Relaxed point defects in F5Li3Ag2Ba5Te5 (P-4)

Each is one defect in a periodic cell, named by the atoms that it adds and removes. Nearby atoms may have rearranged, and its site needn't be the most stable one. Unless it was free, the lattice is the bulk crystal's, which may come from another functional.

O in place of one F atom (Ag8Ba20F19Li12OTe20, charge +1), loosely relaxed in r2SCAN:
80
Lattice="0 10.1373 -9.6992 10.1373 0 -9.6992 -10.1373 0 -9.6992" pbc="T T T"
Te 1.991 9.155 -25.926
Li 1.069 7.09 -24.272
Li -3.125 9.27 -24.316
Te -1.076 8.197 -22.69
Te -5.098 10.126 -22.596
Te 5.034 10.099 -22.441
Ba -4.065 7.108 -20.855
Ba 1.911 9.18 -20.915
Ba -0.015 5.078 -20.836
F -1.036 3.074 -19.426
F 1.99 4.035 -19.444
F -2.038 6.099 -19.438
F 1.026 7.143 -19.439
F -6.082 8.112 -19.43
F -3.051 9.122 -19.422
F 7.178 9.207 -19.383
O 5.02 7.637 -18.178
Ba 1.004 2.034 -18.002
Ba -3.061 4.09 -17.976
Ba 2.972 5.999 -17.954
Ba -7.084 6.106 -17.993
Ba -1.039 8.108 -17.982
Ba 9.182 8.143 -18.011
Ba -5.085 10.115 -17.97
Te 6.008 7.133 -16.494
Te -1.999 1.045 -16.26
Te 4.042 3 -16.265
Te -0.041 5.074 -16.274
Te -4.073 7.106 -16.259
Te 2.001 9.134 -16.255
Te -6.109 3.101 -16.236
Li -0.013 0.052 -14.617
Ag -4.055 2.07 -14.557
Li -1.071 3.105 -14.554
Ag 1.993 4.044 -14.585
Li 4.92 5.004 -14.585
Li 0.985 7.076 -14.566
Ag 4.07 8.083 -14.644
Li 3.063 1.009 -14.532
Ag 6.068 1.942 -14.547
Ag -8.13 4.106 -14.499
Li -5.078 5.126 -14.513
Ag -2.046 6.114 -14.54
Ag -6.102 8.124 -14.544
Li -3.099 9.086 -14.509
Li -0.002 10.116 -14.549
Ag 8.404 5.943 -14.413
Te 0.956 2.007 -12.9
Te 7.018 4.092 -12.934
Te 3.027 6.086 -12.886
Te -1.011 8.147 -12.859
Te -3.061 4.088 -12.816
Te -7.093 6.14 -12.748
Ba -6.109 3.021 -11.164
Ba 4.015 3.053 -11.153
Ba 2.038 9.131 -11.154
Ba -2.08 1.027 -11.145
Ba 8.102 1.048 -11.143
Ba -0.006 5.067 -11.141
Ba -4.026 7.082 -10.974
F -10.121 0.023 -9.733
F -0.043 0 -9.739
F -7.101 1.007 -9.716
F 3.023 0.965 -9.728
F -4.083 1.99 -9.716
F 6.068 2.1 -9.748
F -1.018 3.021 -9.71
F 2.017 4.053 -9.709
F -5.079 4.951 -9.677
F 5.056 5.082 -9.734
F 1.031 7.104 -9.727
F -2.006 6.056 -9.641
Ba 1.01 2.017 -8.296
Ba -3.042 3.967 -8.278
Ba 5.107 0.128 -8.248
Te 0.007 5.074 -6.621
Te -2 0.965 -6.519
Li 3.039 1.042 -4.884
Li -1.027 3.031 -4.889
Te 0.973 2.007 -3.203

O in place of one F atom (Ag8Ba20F19Li12OTe20, charge -1), loosely relaxed in r2SCAN:
80
Lattice="0 10.1373 -9.6992 10.1373 0 -9.6992 -10.1373 0 -9.6992" pbc="T T T"
Te 1.989 9.15 -25.927
Li -3.062 9.116 -24.251
Li 1.019 7.07 -24.245
Te -0.987 8.153 -22.562
Te -5.063 10.134 -22.523
Ba -0.005 5.064 -20.84
Ba -4.049 7.091 -20.834
Ba 2.13 9.074 -20.736
F -1.013 3.04 -19.398
F 2.023 4.05 -19.435
F -2.048 6.063 -19.404
F 0.942 7.069 -19.402
F -6.076 8.109 -19.394
O 4.061 8.113 -19.4
F -3.049 9.119 -19.394
F 7.163 9.146 -19.391
Ba 1.028 2.053 -17.981
Ba -3.05 4.026 -17.967
Ba -7.096 6.091 -17.96
Ba 3.092 6.193 -18.05
Ba -1.019 8.099 -17.978
Ba 9.124 8.106 -17.976
Ba 5.012 10.038 -18.032
Ba -5.066 10.135 -17.942
Te -6.074 3.032 -16.272
Te 4.06 3.05 -16.275
Te -0.004 5.072 -16.285
Te -4.067 7.087 -16.268
Te -1.975 0.991 -16.226
Te 6.106 7.072 -16.223
Te 1.957 9.159 -16.188
Ag -4.025 2.024 -14.555
Ag 6.094 2.038 -14.579
Li -1.023 3.073 -14.55
Ag -8.113 4.02 -14.577
Ag 2.007 4.038 -14.554
Li -5.067 5.057 -14.55
Li 5.059 5.064 -14.556
Li 1.017 7.065 -14.556
Ag 4.038 8.114 -14.562
Li 0.006 0.005 -14.533
Li 3.07 1.037 -14.547
Ag -2.016 6.088 -14.549
Ag 8.131 6.102 -14.524
Ag -6.098 8.113 -14.544
Li -3.067 9.102 -14.542
Li -0.008 10.135 -14.528
Te 5.087 0.034 -12.869
Te 0.992 1.986 -12.867
Te -7.111 6.034 -12.88
Te -0.996 8.148 -12.868
Te -3.047 4.064 -12.831
Te 7.092 4.063 -12.835
Te 3.042 6.083 -12.83
Ba -2.018 1.011 -11.11
Ba 8.106 1.014 -11.115
Ba -6.09 3.038 -11.135
Ba 4.041 3.041 -11.133
Ba -0.023 5.08 -11.137
Ba 2.036 9.119 -11.118
Ba -4.148 7.137 -11.048
F -10.118 0.007 -9.7
F -0.013 0.003 -9.671
F -7.087 1.007 -9.693
F 3.017 1.085 -9.698
F -4.057 2.003 -9.694
F 6.077 2.032 -9.724
F -1.014 3.044 -9.701
F 2.016 4.08 -9.703
F -5.047 4.994 -9.7
F 5.063 5.072 -9.697
F -2.023 6.07 -9.672
F 1.019 7.1 -9.699
Ba 1.016 2.035 -8.28
Ba -3.045 4.042 -8.268
Te 0 5.065 -6.57
Te -1.988 0.988 -6.527
Li 3.077 1.023 -4.857
Li -1.027 3.069 -4.852
Te 0.994 1.993 -3.178
